Relaxed point defects in IrSi (Pnma)

Each is one defect in a periodic cell, named by the atoms that it adds and removes. Nearby atoms may have rearranged, and its site needn't be the most stable one. Unless it was free, the lattice is the bulk crystal's, which may come from another functional.

One Si vacancy (Ir32Si31), relaxed in r2SCAN:
63
Lattice="5.5415 -6.5007 6.2722 -5.5415 -6.5007 6.2722 -5.5415 -6.5007 -6.2722" pbc="T T T"
Si -4.544 -8.78 -2.737
Ir -8.311 -10.433 -1.892
Ir -2.779 -10.432 -1.914
Ir -2.806 -7.373 -1.741
Ir -2.806 -4.004 -1.741
Ir -5.537 -10.473 -1.346
Ir -5.59 -7.242 -1.172
Si -1.724 -12.189 -0.58
Si -7.281 -12.189 -0.525
Si -7.27 -8.892 -0.384
Si -1.737 -8.924 -0.355
Si -1.737 -2.453 -0.355
Si -1.851 -5.688 -0.342
Si -3.758 -10.61 0.295
Si -3.789 -7.349 0.514
Ir 0.014 -12.189 1.108
Ir -5.493 -12.189 1.246
Ir -5.512 -9.132 1.293
Ir 0.025 -9.15 1.31
Ir -0.049 -5.688 1.335
Ir 0.025 -2.227 1.31
Ir -8.274 -12.189 1.739
Ir -2.726 -12.189 1.791
Ir -2.729 -9.127 1.853
Ir -2.803 -5.688 1.911
Si -0.985 -7.404 2.683
Si -0.985 -3.972 2.683
Si -6.604 -13.728 2.816
Si -0.928 -13.634 2.84
Si -0.928 -10.744 2.84
Si -6.604 -10.65 2.816
Si -4.504 -15.323 3.504
Si -4.497 -12.189 3.51
Si -4.504 -9.055 3.504
Si 0.997 -9.097 3.535
Si -4.577 -5.688 3.611
Si 0.971 -5.688 3.559
Ir -2.769 -7.444 4.38
Ir 2.762 -7.445 4.359
Ir -2.784 -13.741 4.459
Ir -2.784 -10.637 4.459
Ir -5.545 -16.899 4.92
Ir -5.545 -7.479 4.92
Ir 0.004 -7.404 4.926
Ir -5.554 -13.745 5.039
Ir -5.554 -10.632 5.039
Ir -0.048 -10.635 5.1
Si -1.729 -8.985 5.888
Si -1.768 -12.189 5.98
Si -3.786 -17.105 6.566
Si -3.786 -7.273 6.566
Si 1.783 -7.267 6.567
Si -3.788 -13.865 6.768
Si -3.788 -10.513 6.768
Si 1.753 -10.528 6.786
Ir -0.027 -12.189 7.649
Ir 0.03 -8.745 7.565
Ir -2.746 -15.643 8.131
Ir 2.813 -8.75 8.125
Ir -2.746 -8.734 8.131
Ir -2.806 -12.189 8.163
Si -0.993 -13.915 8.959
Si -0.993 -10.463 8.959
